Relaxed crystal structures

Ca5CePd6 (Cmmm), relaxed in r2SCAN:
{"group": "Cmmm", "cell": {"a": 4.996, "b": 14.942, "c": 7.042}, "sites": [["Ca", "2a", 0, 0, 0], ["Ca", "4i", 0, 0.3329, 0], ["Ca", "4j", 0, 0.3282, 0.5], ["Ce", "2d", 0, 0, 0.5], ["Pd", "4l", 0, 0.5, 0.2629], ["Pd", "8n", 0, 0.1604, 0.2526]]}

Ca5LaPd6 (Cmmm), relaxed in r2SCAN:
{"group": "Cmmm", "cell": {"a": 5.005, "b": 14.957, "c": 7.103}, "sites": [["Ca", "2a", 0, 0, 0], ["Ca", "4i", 0, 0.3331, 0], ["Ca", "4j", 0, 0.3285, 0.5], ["La", "2d", 0, 0, 0.5], ["Pd", "4l", 0, 0.5, 0.2559], ["Pd", "8n", 0, 0.1636, 0.2486]]}

Ca6Pd5 (C2/m), relaxed in r2SCAN:
{"group": "C2/m", "cell": {"a": 13.932, "b": 3.893, "c": 11.971, "beta": 122.99}, "sites": [["Ca", "4i", 0.3198, 0, 0.815], ["Ca", "4i", 0.5905, 0, 0.844], ["Ca", "4i", 0.3632, 0, 0.4924], ["Pd", "2a", 0, 0, 0], ["Pd", "4i", 0.9036, 0, 0.7119], ["Pd", "4i", 0.063, 0, 0.6394]]}

Ca5CePd6 (Amm2), relaxed in r2SCAN:
{"group": "Amm2", "cell": {"a": 4.421, "b": 3.921, "c": 32.47}, "sites": [["Ce", "2a", 0, 0, 0.046], ["Ca", "2a", 0, 0, 0.3769], ["Ca", "2a", 0, 0, 0.7124], ["Ca", "2b", 0.5, 0, 0.2853], ["Ca", "2b", 0.5, 0, 0.6215], ["Ca", "2b", 0.5, 0, 0.95], ["Pd", "2a", 0, 0, 0.1369], ["Pd", "2a", 0, 0, 0.4742], ["Pd", "2a", 0, 0, 0.8059], ["Pd", "2b", 0.5, 0, 0.1907], ["Pd", "2b", 0.5, 0, 0.527], ["Pd", "2b", 0.5, 0, 0.8576]]}

Ca5LaPd6 (Amm2), no spin, relaxed in r2SCAN:
{"group": "Amm2", "cell": {"a": 4.418, "b": 3.945, "c": 32.585}, "sites": [["La", "2a", 0, 0, 0.046], ["Ca", "2a", 0, 0, 0.3766], ["Ca", "2a", 0, 0, 0.7129], ["Ca", "2b", 0.5, 0, 0.2854], ["Ca", "2b", 0.5, 0, 0.6222], ["Ca", "2b", 0.5, 0, 0.9492], ["Pd", "2a", 0, 0, 0.1382], ["Pd", "2a", 0, 0, 0.4726], ["Pd", "2a", 0, 0, 0.806], ["Pd", "2b", 0.5, 0, 0.1913], ["Pd", "2b", 0.5, 0, 0.5257], ["Pd", "2b", 0.5, 0, 0.8572]]}

Ca2Pd6Sb (R-3m), no spin, relaxed in r2SCAN:
{"group": "R-3m", "cell": {"a": 5.747, "c": 18.053}, "sites": [["Sb", "3a", 0, 0, 0], ["Ca", "6c", 0, 0, 0.2727], ["Pd", "18h", 0.1717, 0.8283, 0.1064]]}
